Relaxed structures: amorphous SiO2/HfO2 with an oxide layer of 75% Tb and 25% W

Each slab has the added oxide between SiO2 below and HfO2 above. Learned potentials melted, quenched and relaxed it. DFT then relaxed only its middle, for up to 12 steps.

A slab (Hf24O111Si24Tb6W2), relaxed in r2SCAN:
167
Lattice="10.5 0 0 0 10.5 0 0 0 30" pbc="T T F"
O 3.003 5.303 5.362
O 2.218 7.992 5.396
O 0.328 6.162 5.595
O 0.389 10.054 5.633
O 3.007 0.001 5.925
O 3.948 2.685 5.916
Si 1.937 6.441 5.9
O 8.006 0.011 6.054
O 5.602 4.932 6.143
O 9.13 8.247 6.122
Si 4.059 4.326 6.208
Si 1.809 9.397 6.158
O 8.254 5.712 6.36
Si 9.46 9.825 6.417
Si 9.542 6.713 6.473
Si 3.913 1.186 6.635
O 5.473 0.71 6.791
Si 6.841 5.403 7.14
Si 6.946 0.243 7.297
O 2.064 6.485 7.526
O 3.537 4.511 7.689
O 1.465 8.93 7.721
O 9.767 10.467 7.907
O 6.519 6.773 7.963
O 10.076 6.903 8
O 3.166 1.264 8.08
O 7.665 1.368 8.248
O 7.048 4.171 8.195
O 6.835 9.361 8.167
Si 1.074 7.456 8.361
Si 9.141 1.09 8.923
Si 6.793 7.977 9.022
O 10.055 2.446 9.158
O 5.35 2.299 9.256
Si 3.966 1.516 9.5
Si 6.303 3.636 9.615
Tb 3.26 5.204 9.637
O 1.704 7.294 9.843
O 5.402 7.951 9.895
O 1.456 4.118 10.112
O 7.967 7.758 10.096
O 4.103 0.031 10.187
O 5.297 4.757 10.186
Si 0.003 3.544 10.265
O 8.899 0.383 10.351
O 9.7 4.981 10.607
O 3.133 2.327 10.655
O 7.338 3.295 10.813
O 10.436 8.795 10.837
Si 1.319 8.07 11.233
Si 5.059 7.609 11.431
Si 9.493 9.947 11.488
O 10.072 2.648 11.59
O 3.945 6.509 11.674
Si 7.878 7.713 11.722
O 2.367 9.163 11.716
Si 3.758 10.053 11.697
Si 10.156 5.755 11.959
O 0.967 6.796 12.215
O 6.443 7.089 12.187
O 4.853 9.009 12.221
O 8.253 9.204 12.244
Si 3.166 2.298 12.296
O 8.932 6.714 12.343
O 10.452 0.241 12.495
O 3.728 0.814 12.68
Si 0.191 1.8 12.829
Tb 8.118 3.366 12.81
O 3.919 3.559 12.87
O 1.702 2.257 12.997
O 10.266 4.758 13.177
Tb 5.036 5.22 13.379
O 6.546 2.243 13.84
O 9.716 2.208 14.033
O 7.328 5.106 14.268
O 3.412 6.488 14.484
Tb 0.736 6.004 14.732
O 0.771 0.293 15.03
Si 6.218 2.688 15.345
O 5.206 4.006 15.322
O 10.225 8.18 15.444
O 1.652 4.254 15.561
O 3.295 9.096 15.568
Si 7.949 4.828 15.758
O 9.571 4.979 15.784
Tb 0.056 2.854 15.942
O 7.698 3.189 15.974
W 3.523 7.455 16.006
W 10.478 9.787 16.166
Tb 3.427 3.35 16.381
O 5.419 1.75 16.456
O 5.231 7.026 16.489
O 9.035 0.297 16.628
O 1.893 6.803 16.622
O 1.88 1.848 16.756
O 7.524 5.511 17.204
O 0.831 9.892 17.801
O 3.534 5.072 18.154
O 3.579 7.651 18.334
O 6.973 10.305 18.337
O 10.381 2.161 18.357
O 0.126 4.979 18.362
O -0.001 7.493 18.397
O 3.654 10.415 18.356
Hf 2.002 1.079 18.546
O 7.095 2.345 18.467
O 3.685 2.446 18.479
Hf 5.323 6.48 18.471
Hf 5.35 1.05 18.553
Hf 8.626 1.044 18.558
Hf 1.77 6.237 18.647
Hf 8.88 6.281 18.599
O 7.11 7.478 18.564
O 5.54 4.832 19.685
O 8.999 10.043 19.826
Hf 0.085 3.584 19.865
Hf 3.656 3.795 19.912
O 8.692 4.8 19.939
Hf 0.174 8.855 19.888
Hf 3.602 9.02 19.895
Hf 7.089 8.952 19.898
Hf 7.087 3.569 20.001
O 1.879 4.788 20.128
O 1.794 10.06 20.111
O 5.344 10.069 20.173
O 1.792 2.3 20.268
O 1.836 7.496 20.307
O 5.254 7.526 20.299
O 5.339 2.317 20.383
O 8.826 2.261 20.387
O 8.874 7.527 20.368
O 0.081 3.428 22.022
O 3.583 3.426 22.025
O 7.08 3.427 22.021
O 0.09 8.674 22.006
O 3.583 8.674 22.009
O 7.087 8.677 22.008
O 0.086 0.9 22.21
O 3.585 0.899 22.213
O 7.084 0.9 22.216
O 0.085 6.146 22.206
O 3.587 6.144 22.208
O 7.085 6.147 22.201
Hf 1.835 2.015 22.504
Hf 5.334 2.016 22.509
Hf 8.836 2.016 22.505
Hf 1.837 7.261 22.488
Hf 5.335 7.263 22.487
Hf 8.836 7.265 22.486
Hf 0.083 4.68 23.604
Hf 3.586 4.679 23.607
Hf 7.084 4.682 23.602
Hf 0.087 9.923 23.594
Hf 3.585 9.922 23.596
Hf 7.086 9.925 23.598
O 1.835 0.568 24.026
O 5.332 0.571 24.031
O 8.838 0.572 24.026
O 1.831 3.381 23.979
O 5.336 3.384 23.982
O 8.833 3.386 23.978
O 1.835 5.824 24.022
O 5.336 5.828 24.022
O 8.832 5.83 24.02
O 1.835 8.625 23.964
O 5.338 8.631 23.96
O 8.838 8.632 23.96

A slab (Hf24O111Si24Tb6W2), relaxed in r2SCAN:
167
Lattice="10.5 0 0 0 10.5 0 0 0 29" pbc="T T F"
O 5.545 3.432 5.031
O 0.218 3.483 5.026
O 7.656 1.917 5.1
O 2.867 2.865 5.064
O 0.972 0.906 5.163
O 0.403 8.743 5.22
O 8.999 10.304 5.219
O 10.279 6.094 5.337
O 8.203 4.44 5.436
Si 1.363 2.436 5.553
Si 7.058 3.302 5.648
O 2.228 7.192 5.749
Si 0.024 10.211 5.741
Si 9.795 4.607 5.787
Si 4.264 2.882 5.91
Si 7.805 0.562 5.965
Si 0.621 7.326 5.96
O 6.435 10.212 5.96
O 4.045 9.175 6.21
O 4.459 1.349 6.439
Si 5.028 10.358 6.743
Si 3.308 7.849 6.758
O 4.31 6.599 7.048
O 1.403 2.57 7.175
O 6.815 3.069 7.219
O 4.238 3.925 7.168
O 10.083 4.404 7.398
O 0.079 10.281 7.378
O 8.265 0.832 7.51
O 0.199 7.421 7.544
O 2.075 5.135 7.58
Si 3.682 5.298 7.801
Si 1.043 3.939 7.974
O 2.537 8.238 8.147
O 5.268 10.115 8.322
Si 9.358 0.05 8.431
Si 5.95 3.936 8.406
O 7.16 4.979 8.704
O 4.637 5.065 9.099
Si 10.385 7.236 9.126
O 5.481 2.684 9.285
O 9.899 1.243 9.409
O 8.839 6.879 9.433
O 8.752 9.423 9.411
O 1.171 3.446 9.476
Si 2.479 8.196 9.748
O 0.544 5.921 9.806
Si 7.455 6.13 9.818
O 0.842 8.435 9.873
Si 5.063 10.033 9.939
O 6.322 7.211 9.976
O 3.823 8.973 10.281
O 2.781 6.747 10.519
O 4.524 0.835 10.709
Si 4.797 2.419 10.733
O 6.488 9.806 10.662
Si 9.572 1.74 10.924
O 3.265 2.928 10.906
Si 8.066 9.655 10.903
O 8.528 2.97 11.042
Si 1.674 3.174 10.978
O 7.288 5.24 11.241
Si 1.35 6.083 11.217
Tb 4.953 6.534 11.505
O 8.797 0.459 11.569
O 0.584 2.065 11.56
O 5.918 3.012 11.742
O 1.483 4.568 11.779
Si 7.395 3.743 11.943
O 8.357 8.524 12.028
O 0.929 7.118 12.303
O 3.956 4.981 12.752
O 5.641 7.456 13.281
O 7.724 3.777 13.498
O 2.499 2.731 13.621
W 8.588 8.645 13.905
O 9.056 6.886 14.014
O 10.143 9.449 14.046
W 2.884 4.426 14.098
Tb 1.224 0.915 14.194
O 9.764 1.762 14.25
O 2.341 9.432 14.34
O 7.196 9.823 14.277
Tb 1.261 7.487 14.442
O 1.324 5.135 14.513
O 3.393 6.634 14.671
Si 4.908 7.242 14.72
O 5.988 1.836 14.9
Hf 8.016 2.33 14.91
O 3.784 3.967 15.634
Tb 7.986 5.826 15.6
O 5.808 6.183 15.598
O 4.864 8.643 15.57
O 2.709 0.97 15.917
O 8.357 8.289 16
Hf 4.512 1.941 16.108
O 8.148 3.744 16.264
Hf 3.056 9.454 16.267
O 8.181 0.823 16.404
O 1.409 8.303 16.511
Hf 6.869 9.678 16.514
O 5.051 0.183 17.035
O 9.614 5.885 17.099
Tb 4.764 5.242 17.346
O 5.061 3.022 17.669
Tb 10.065 7.922 17.809
O 10.197 2.808 17.905
O 3.447 6.725 18.021
O 6.165 8.32 17.95
O 10.374 10.154 18.068
Hf 8.907 4.364 18.207
O 7.017 5.504 18.175
Hf 8.878 1.073 18.343
O 3.124 9.721 18.435
O 7.21 10.457 18.565
O 7.728 2.758 18.96
Hf 5.107 9.891 19.029
O 2.174 1.553 19.287
O 2.094 4.759 19.386
Hf 6.727 7.055 19.433
Hf 1.339 10.264 19.432
Hf 5.848 2.955 19.5
Hf 0.988 3.093 19.493
O 8.493 7.719 19.457
O 1.177 8.078 19.485
Hf 2.582 6.626 19.71
O 4.983 1.208 19.948
O 9.901 4.549 19.928
O 5.021 4.751 19.892
O 10.168 1.222 20.015
O 4.813 8.097 20.032
O 0.938 2.963 21.588
O 6.187 2.962 21.586
O 0.94 6.464 21.589
O 6.189 6.464 21.589
O 0.939 9.963 21.588
O 6.189 9.963 21.589
O 3.66 2.961 21.783
O 8.911 2.961 21.782
O 3.66 6.459 21.784
O 8.911 6.46 21.784
O 3.661 9.958 21.784
O 8.91 9.96 21.784
Hf 4.774 1.21 22.071
Hf 10.024 1.21 22.071
Hf 4.774 4.71 22.072
Hf 10.026 4.709 22.072
Hf 4.775 8.21 22.073
Hf 10.025 8.211 22.072
Hf 2.188 2.959 23.172
Hf 7.438 2.958 23.172
Hf 2.188 6.458 23.174
Hf 7.439 6.458 23.173
Hf 2.189 9.957 23.173
Hf 7.439 9.958 23.172
O 0.893 1.212 23.545
O 6.142 1.214 23.545
O 0.892 4.712 23.546
O 6.143 4.712 23.544
O 0.892 8.214 23.548
O 6.142 8.213 23.547
O 3.334 1.208 23.594
O 8.584 1.208 23.595
O 3.334 4.708 23.597
O 8.584 4.708 23.596
O 3.333 8.206 23.596
O 8.583 8.208 23.596

A slab (Hf24O111Si24Tb6W2), relaxed in r2SCAN:
167
Lattice="10.5 0 0 0 10.5 0 0 0 30" pbc="T T F"
O 1.528 5.65 5.46
O 10.086 7.745 5.56
O 7.409 8.107 5.648
O 4.692 8.739 5.601
O 2.846 0.21 5.709
O 0.362 1.265 5.736
O 2.357 2.89 5.662
O 3.949 4.829 6.085
Si 0.961 7.053 6.142
O 2.122 8.178 6.08
O 8.904 10.155 6.129
Si 1.901 1.433 6.223
Si 2.369 4.428 6.215
Si 8.849 8.543 6.281
Si 3.306 9.261 6.308
O 8.444 2.309 6.361
O 6.804 4.389 6.374
Si 5.981 8.136 6.412
Si 9.491 1.085 6.581
Si 5.364 5.053 6.855
O 5.612 6.641 6.895
Si 8.04 3.655 7.184
O 9.398 4.539 7.436
O 1.598 4.3 7.671
O 0.579 6.617 7.659
O 6.166 9.104 7.719
O 1.927 1.31 7.856
O 8.875 8.168 7.855
O 3.611 9.394 7.907
O 9.86 1.13 8.168
Si 0.256 5.11 8.174
O 5.057 4.369 8.286
O 7.438 3.297 8.662
Si 4.966 9.235 8.798
Si 0.757 1.27 8.973
O 0.389 2.833 9.368
Si 6.076 3.808 9.431
Si 8.902 8.009 9.453
O 8.448 6.451 9.674
O 0.374 5.233 9.812
O 4.94 7.915 9.772
O 5.5 10.37 9.86
O 10.314 8.329 10.075
O 7.748 8.939 10.172
O 5.291 2.714 10.326
O 1.05 0.649 10.428
O 6.539 4.93 10.496
Si 0.018 3.804 10.579
Si 8.025 5.432 10.848
Si 6.69 9.885 10.868
O 8.99 4.116 11.004
Si 4.473 7.969 11.343
O 3.088 1.847 11.428
Tb 1.219 7.45 11.403
O 3.045 8.65 11.367
O 2.294 5.458 11.578
O 7.383 0.588 11.662
Si 1.522 1.608 11.695
Si 4.485 2.579 11.724
O 0.75 3.057 11.813
O 5.807 8.961 12.086
O 8.078 6.2 12.244
O 4.663 6.624 12.165
O 4.297 3.912 12.597
O 5.303 1.665 12.814
O 1.173 0.859 13.061
Si 6.871 1.248 13.08
W 3.25 5.586 13.111
O 10.208 7.655 13.117
Si 8.791 6.933 13.5
O 2.404 7.13 13.514
O 7.706 2.459 13.625
Si 6.333 8.906 13.816
O 7.677 8.066 13.895
O 6.697 10.466 14.086
O 2.222 4.449 14.273
Si 1.662 0.872 14.618
O 4.53 5.577 14.583
O 9.068 5.898 14.679
O 3.014 1.709 14.891
O 5.19 8.527 14.857
O 2.181 9.862 14.91
Tb 4.608 3.319 14.951
Tb 1.003 8.069 14.982
Tb 8.492 3.808 15.146
O 0.442 1.277 15.597
Tb 4.207 10.415 15.892
O 6.571 4.05 16.142
O 1.989 6.471 16.131
O 5.428 1.736 16.171
Hf 1.651 4.593 16.238
O 10.073 9.069 16.304
Tb 4.279 6.753 16.408
O 10.259 4.01 16.512
O 8.369 1.937 16.758
O 3.426 3.954 16.909
O 3.428 8.618 17.035
Hf 9.892 0.592 17.177
Hf 6.659 2.625 17.53
O 8.917 6.153 18.008
Hf 9.705 7.954 17.965
O 3.665 0.457 18.073
O 6.33 0.458 18.13
O 8.64 9.725 18.258
O 1.363 4.877 18.444
O 0.972 10.371 18.37
Hf 9.825 4.006 18.495
O 4.478 5.974 18.493
O 1.064 7.638 18.504
O 10.201 2.063 18.722
O 7.862 3.951 18.816
Hf 2.59 9.113 18.795
Hf 3.472 3.915 18.998
O 5.072 2.491 19.129
W 5.043 0.482 19.307
O 4.669 9.115 19.406
O 2.26 2.58 19.627
O 6.808 7.723 19.803
Hf 7.987 6.006 19.948
Hf 1.308 6.28 20.038
O 9.331 7.753 20.014
Hf 1.032 1.091 20.07
Hf 8.135 9.41 20.144
Hf 4.864 7.008 20.155
O 2.841 7.626 20.22
O 9.927 5.108 20.388
O 2.651 10.427 20.478
O 2.905 5.114 20.556
O 6.187 5.373 20.581
O 9.813 10.428 20.624
O 6.405 10.471 20.598
O 1.073 1.195 22.202
O 4.574 1.193 22.204
O 8.076 1.196 22.203
O 1.076 6.443 22.201
O 4.574 6.443 22.199
O 8.074 6.446 22.201
O 1.078 3.917 22.398
O 4.576 3.917 22.398
O 8.076 3.918 22.397
O 1.08 9.168 22.399
O 4.577 9.167 22.399
O 8.076 9.169 22.398
Hf 2.827 5.031 22.686
Hf 6.326 5.032 22.685
Hf 9.827 5.032 22.684
Hf 2.829 10.282 22.689
Hf 6.327 10.282 22.688
Hf 9.828 10.282 22.686
Hf 1.077 2.445 23.787
Hf 4.577 2.446 23.788
Hf 8.077 2.446 23.787
Hf 1.078 7.695 23.786
Hf 4.576 7.694 23.786
Hf 8.075 7.696 23.785
O 9.827 1.15 24.159
O 2.824 1.154 24.158
O 6.326 1.153 24.158
O 2.827 3.595 24.215
O 6.327 3.594 24.213
O 9.827 3.591 24.209
O 2.829 6.403 24.155
O 6.325 6.402 24.156
O 9.825 6.4 24.156
O 2.827 8.844 24.218
O 6.326 8.843 24.214
O 9.827 8.84 24.209

A slab (Hf24O111Si24Tb6W2), relaxed in r2SCAN:
167
Lattice="10.5 0 0 0 10.5 0 0 0 30" pbc="T T F"
O 2.196 9.582 5.396
O 3.457 1.497 5.536
O 4.907 9.695 5.555
O 2.229 6.995 5.681
O 3.56 4.339 5.779
O 10.252 8.343 5.912
Si 3.481 10.419 5.967
Si 1.383 8.343 6.115
O 7.583 8.795 6.167
Si 2.72 5.62 6.445
Si 3.714 2.834 6.466
Si 6.082 9.27 6.631
O 10.402 2.577 6.676
O 9.355 0.16 6.752
O 1.267 4.969 6.766
Si 9.071 9.065 6.823
O 5.261 2.635 6.986
O 6.335 0.138 7.447
Si 0.986 3.529 7.44
Si 9.438 1.567 7.532
O 5.471 8.047 7.495
O 2.467 2.821 7.562
O 3.37 10.364 7.607
O 7.912 2.169 7.685
O 3.667 6.087 7.692
O 1.453 8.596 7.721
Si 6.341 1.71 7.802
O 9.073 8.654 8.411
Si 4.519 7.212 8.504
Si 2.511 9.425 8.625
O 0.241 3.894 8.813
O 10.253 1.353 8.926
O 9.43 6.233 9.152
O 3.45 8.221 9.215
O 6.231 1.978 9.408
O 1.844 10.413 9.643
Si 9.665 4.711 9.746
O 5.393 6.658 9.72
Si 9.033 7.69 9.7
O 8.443 3.654 9.879
Si 0.798 1.034 10.118
Si 7.035 2.999 10.416
O 7.584 7.89 10.427
O 1.644 2.36 10.572
O 6.087 4.241 10.686
O 10.175 7.868 10.862
Si 6.146 7.374 10.978
O 10.127 5.139 11.251
O 0.303 0.331 11.526
O 5.144 8.647 11.45
O 7.285 2.216 11.829
Si 2.462 2.723 11.924
O 3.998 3.08 11.932
Si 10.391 6.608 11.942
O 2.668 9.517 12.066
O 6.213 6.425 12.238
O 1.476 6.514 12.344
Hf 5.388 4.594 12.474
Si 3.968 8.729 12.515
Si 1.436 10.45 12.666
O 2.228 1.381 12.899
O 1.737 3.858 12.867
O 3.761 5.625 13.144
O 7.755 10.435 13.094
O 9.52 7.002 13.202
Si 7.547 1.508 13.266
Si 2.173 5.388 13.273
Tb 9.15 9.028 13.837
O 4.018 8.133 13.924
O 8.855 2.227 13.981
O 6.609 4.165 13.956
O 0.75 9.84 13.963
O 6.339 1.697 14.401
O 3.875 0.325 14.878
O 1.889 5.54 14.856
Tb 2.789 2.218 14.958
O 4.375 3.654 15.023
Si 5.949 3.189 15.073
O 0.672 1.878 15.328
Si 9.556 1.913 15.404
Tb 4.09 6.53 15.437
O 7.771 8.256 15.407
O 8.961 5.344 15.614
O 9.178 0.285 15.727
O 6.224 6.09 15.961
O 5.269 8.813 16.183
W 7.915 6.598 16.254
O 2.459 9.019 16.369
W 4.012 10.039 16.496
O 6.334 3.096 16.612
Tb 0.575 5.64 16.614
Tb 7.187 10.187 16.612
Tb 0.773 10.368 16.593
O 9.23 2.759 16.718
O 9.787 7.52 16.751
O 2.69 1.214 17.035
O 2.814 6.471 17.213
O 5.266 0.705 17.319
O 7.89 6.411 18.1
O 0.788 3.919 18.326
O 7.685 1.193 18.356
O 7.898 9.136 18.407
O 3.821 9.191 18.432
O 0.496 1.245 18.459
Hf 6.018 2.506 18.493
O 0.658 9.092 18.528
O 4.079 3.39 18.567
Hf 2.253 2.428 18.732
O 0.599 6.545 18.687
Hf 2.357 7.717 18.724
Hf 9.3 2.467 18.756
O 7.651 3.744 18.771
Hf 9.394 7.731 18.844
O 5.679 6.075 19.771
O 5.729 0.979 19.936
O 2.524 0.925 20.015
O 2.632 6.17 20.039
Hf 7.56 10.317 20.032
Hf 4.18 4.848 20.103
Hf 0.633 5.057 20.11
Hf 7.43 5.207 20.069
Hf 4.249 10.128 20.142
Hf 0.604 10.378 20.114
O 9.314 0.951 20.268
O 9.235 6.203 20.255
O 2.281 3.634 20.517
O 9.645 3.63 20.472
O 9.444 8.941 20.53
O 5.879 3.638 20.551
O 2.361 8.895 20.559
O 5.926 9.02 20.578
O 0.644 4.822 22.2
O 4.144 4.821 22.201
O 7.646 4.823 22.2
O 0.644 10.07 22.182
O 4.141 10.069 22.181
O 7.643 10.07 22.184
O 0.646 2.299 22.391
O 4.149 2.296 22.39
O 7.648 2.299 22.392
O 0.645 7.544 22.383
O 4.146 7.544 22.385
O 7.645 7.544 22.384
Hf 2.397 3.413 22.686
Hf 5.897 3.413 22.687
Hf 9.396 3.414 22.686
Hf 2.395 8.661 22.666
Hf 5.896 8.661 22.666
Hf 9.396 8.66 22.667
Hf 0.646 0.824 23.77
Hf 4.147 0.822 23.769
Hf 7.647 0.824 23.771
Hf 0.645 6.08 23.779
Hf 4.145 6.081 23.78
Hf 7.645 6.08 23.781
O 2.397 10.036 24.135
O 5.894 10.035 24.133
O 9.398 10.033 24.134
O 2.397 1.974 24.206
O 5.899 1.973 24.209
O 9.397 1.973 24.208
O 2.393 4.788 24.155
O 5.895 4.789 24.155
O 9.394 4.788 24.155
O 2.394 7.23 24.2
O 5.895 7.231 24.202
O 9.395 7.23 24.201

A slab (Hf24O111Si24Tb6W2), relaxed in r2SCAN:
167
Lattice="10.5 0 0 0 10.5 0 0 0 30" pbc="T T F"
O 2.8 1.732 5.403
O 3.78 4.45 5.496
O 2.109 9.531 5.636
O 5.702 6.305 5.751
O 2.849 6.98 5.828
Si 4.111 5.93 6.147
Si 3.501 2.99 6.186
O 8.087 7.658 6.222
Si 2.239 0.499 6.334
O 0.204 7.961 6.534
Si 1.842 8.138 6.477
O 8.111 5.045 6.624
Si 7.133 6.383 6.624
O 4.866 2.257 6.676
O 9.102 10.183 6.739
O 0.777 1.049 6.761
O 8.94 2.442 7.049
Si 9.228 8.556 6.991
Si 9.775 1.052 7.348
O 2.535 3.349 7.45
O 3.264 0.193 7.615
Si 8.142 3.76 7.649
O 4.159 5.885 7.771
O 6.579 3.515 7.927
O 2.259 8.384 8.046
Si 5.511 2.351 8.15
O 6.653 6.576 8.166
O 4.837 8.443 8.18
Si 3.508 9.333 8.509
Si 5.133 6.892 8.614
O 8.918 8.432 8.582
O 6.283 1.079 8.796
O 9.939 0.973 8.968
Si 2.794 3.078 9.019
O 4.367 2.756 9.219
O 8.663 4.085 9.16
O 1.888 1.848 9.493
O 2.298 4.353 9.903
O 3.62 9.766 10.024
Si 0.533 1.267 10.132
O 4.838 6.542 10.141
Si 8.599 8.628 10.158
Si 6.932 0.861 10.286
O 8.033 10.168 10.371
Si 7.883 3.833 10.591
O 7.298 7.757 10.629
O 7.616 2.24 10.754
O 6.409 4.51 10.824
O 0.951 10.458 10.954
O 9.851 8.104 11.069
O 5.645 0.6 11.24
O 10.4 2.298 11.184
O 1.551 6.515 11.299
Si 2.245 5.051 11.364
Si 5.261 5.542 11.35
Si 4.414 10.065 11.397
O 8.956 4.324 11.718
O 3.811 4.994 11.895
O 5.072 8.711 11.943
Si 6.475 7.934 12.022
Si 0.475 7.476 12.11
Si 10.235 3.46 12.261
O 3.266 0.059 12.386
O 1.209 4.231 12.383
Si 1.655 10.262 12.425
O 6.001 6.45 12.48
O 1.366 8.691 12.73
O 7.473 8.807 12.955
O 10.334 6.67 13.374
O 1.121 0.782 13.505
O 9.939 3.071 13.807
O 7.342 0.815 14.197
Si 7.85 9.772 14.207
O 9.455 9.687 14.448
O 7.522 5.981 14.582
Tb 0.712 4.561 15.008
Tb 10.307 1.207 15.054
Tb 9.351 7.494 15.15
O 2.789 4.612 15.158
O 7.357 8.838 15.446
O 3.942 9.761 15.644
Hf 6.948 2.129 15.7
O 5.666 3.845 15.837
W 7.026 5.38 16.133
O 8.068 3.872 16.198
O 0.332 6.276 16.278
O 1.419 0.415 16.468
O 5.301 6.238 16.547
O 0.678 2.874 16.551
Hf 3.94 4.618 16.614
O 5.597 1.165 16.652
O 8.418 1.24 16.709
O 1.876 8.206 16.739
O 8.191 6.548 16.939
Tb 5.945 9.435 16.877
W 2.741 9.736 16.907
O 3.59 3.269 18.069
Hf 1.048 6.82 18.107
Hf 1.058 1.832 18.196
O 4.045 8.959 18.159
O 2.941 5.743 18.278
O 2.819 0.495 18.507
O 9.914 8.035 18.462
O 10.282 0.24 18.606
O 6.671 5.357 18.63
O 6.751 8.012 18.57
O 6.705 0.021 18.674
Hf 8.413 1.226 18.752
Tb 4.955 1.587 18.83
O 10.132 5.508 18.759
Tb 4.888 6.855 18.841
Hf 8.383 6.707 19.032
O 7.008 2.622 19.128
O 9.765 2.698 19.059
O 1.673 8.232 19.61
O 1.584 2.985 19.828
Hf 3.157 4.246 20.018
Hf 10.289 9.344 20.097
Hf 6.482 4.167 20.235
Hf 10.365 4.209 20.226
Hf 3.189 9.517 20.203
Hf 6.664 9.246 20.258
O 4.759 3.06 20.412
O 8.432 8.096 20.515
O 4.871 8.248 20.504
O 4.88 0.244 20.629
O 8.485 0.182 20.589
O 8.405 5.181 20.627
O 4.85 5.506 20.602
O 1.417 0.023 20.742
O 1.488 5.397 20.675
O 3.172 4.243 22.312
O 6.672 4.242 22.314
O 10.171 4.244 22.316
O 3.172 9.491 22.313
O 6.671 9.492 22.314
O 10.17 9.493 22.312
O 3.172 1.519 22.509
O 6.672 1.52 22.51
O 10.171 1.52 22.51
O 3.172 6.769 22.51
O 6.673 6.769 22.51
O 10.173 6.771 22.506
Hf 1.421 0.407 22.795
Hf 4.922 0.406 22.797
Hf 8.421 0.408 22.797
Hf 1.421 5.657 22.798
Hf 4.922 5.657 22.798
Hf 8.422 5.656 22.797
Hf 3.172 2.992 23.896
Hf 6.672 2.994 23.898
Hf 10.172 2.993 23.898
Hf 3.172 8.243 23.897
Hf 6.673 8.242 23.897
Hf 10.172 8.242 23.896
O 1.421 1.846 24.32
O 4.922 1.847 24.322
O 8.422 1.848 24.322
O 1.425 4.287 24.27
O 4.918 4.287 24.271
O 8.419 4.289 24.272
O 1.421 7.096 24.322
O 4.923 7.096 24.322
O 8.424 7.096 24.322
O 1.42 9.537 24.268
O 4.921 9.537 24.27
O 8.421 9.537 24.27
